Relaxed structures: P63/mmc C(0001) on Pnma Sr2Si(001)

8 cells of C(0001) on 1 of Sr2Si(001), with [11-20] along [010]; the film is strained by +4.2% and −4.9% in the plane and −0.2% along its normal. The learned potential PET-MAD placed the film on the substrate, for up to three pairs of terminations. DFT then relaxed up to 6 Å on each side of the interface, with the rest of the substrate held and the rest of the film rigid, and the same atoms of each slab alone.

The slab of Pnma Sr2Si(001) alone (10 Si and 20 Sr atoms), relaxed in r2SCAN+rVV10:
30
Lattice="5.1204 0 0 0 8.0908 0 0 0 35.84" pbc="T T F"
Sr 3.841 3.73 6.783
Sr 1.273 7.057 7.415
Si 1.279 2.076 7.564
Sr 3.838 1.156 9.151
Si 3.834 6.065 9.204
Sr 1.278 4.011 9.996
Sr 1.283 8.001 11.448
Si 3.84 2.051 12.156
Sr 3.84 5.275 12.393
Sr 1.28 2.816 13.881
Si 1.28 6.04 14.118
Sr 3.84 0.155 14.813
Sr 3.84 4.2 16.241
Si 1.28 1.994 16.936
Sr 1.28 6.861 17.173
Sr 3.84 1.23 18.661
Si 3.84 6.096 18.898
Sr 1.28 3.891 19.593
Sr 1.28 7.936 21.02
Si 3.84 2.051 21.716
Sr 3.84 5.275 21.953
Sr 1.28 2.816 23.441
Si 1.28 6.04 23.678
Sr 3.842 0.103 24.366
Sr 3.84 4.111 25.817
Si 1.279 2.05 26.621
Sr 1.28 6.949 26.678
Si 3.84 6.009 28.264
Sr 3.839 1.064 28.384
Sr 1.279 4.375 29.057

The strained slab of P63/mmc C(0001) alone (64 C atoms), relaxed in r2SCAN+rVV10:
64
Lattice="5.1204 0 0 0 8.0908 0 0 0 24" pbc="T T F"
C 1.214 2.305 6.927
C 3.775 2.301 6.926
C 2.493 0.279 7.004
C 5.055 0.28 7.007
C 1.214 0.936 6.95
C 3.773 0.932 6.95
C 2.495 2.959 6.964
C 5.053 2.961 6.961
C 2.496 4.323 7.095
C 5.056 4.326 7.091
C 1.216 4.979 7.148
C 3.775 4.979 7.146
C 2.495 7.005 7.132
C 5.055 7.006 7.137
C 3.775 6.35 7.173
C 1.214 6.35 7.174
C 2.523 2.255 10.341
C 5.081 2.256 10.343
C 1.242 0.23 10.402
C 3.803 0.231 10.403
C 2.522 0.885 10.362
C 5.083 0.885 10.36
C 1.242 2.908 10.366
C 3.802 2.913 10.367
C 1.243 4.274 10.459
C 3.804 4.279 10.46
C 2.522 4.931 10.501
C 5.085 4.933 10.5
C 2.524 6.299 10.519
C 5.084 6.3 10.52
C 1.244 6.955 10.494
C 3.804 6.956 10.495
C 1.26 0.487 13.825
C 3.82 0.487 13.825
C 1.26 1.855 13.825
C 3.82 1.855 13.825
C 2.54 2.51 13.825
C 5.1 2.51 13.825
C 2.54 3.878 13.825
C 5.1 3.878 13.825
C 1.26 4.533 13.825
C 3.82 4.533 13.825
C 1.26 5.901 13.825
C 3.82 5.901 13.825
C 2.54 6.556 13.825
C 5.1 6.556 13.825
C 2.54 7.923 13.825
C 5.1 7.923 13.825
C 2.522 0.132 17.413
C 5.082 0.132 17.413
C 2.521 1.5 17.412
C 5.082 1.5 17.412
C 1.242 2.154 17.413
C 3.802 2.154 17.413
C 1.241 3.522 17.412
C 3.801 3.522 17.412
C 2.522 4.177 17.413
C 5.082 4.177 17.413
C 2.521 5.545 17.412
C 5.082 5.545 17.412
C 1.242 6.2 17.413
C 3.802 6.2 17.413
C 1.241 7.568 17.412
C 3.801 7.568 17.412
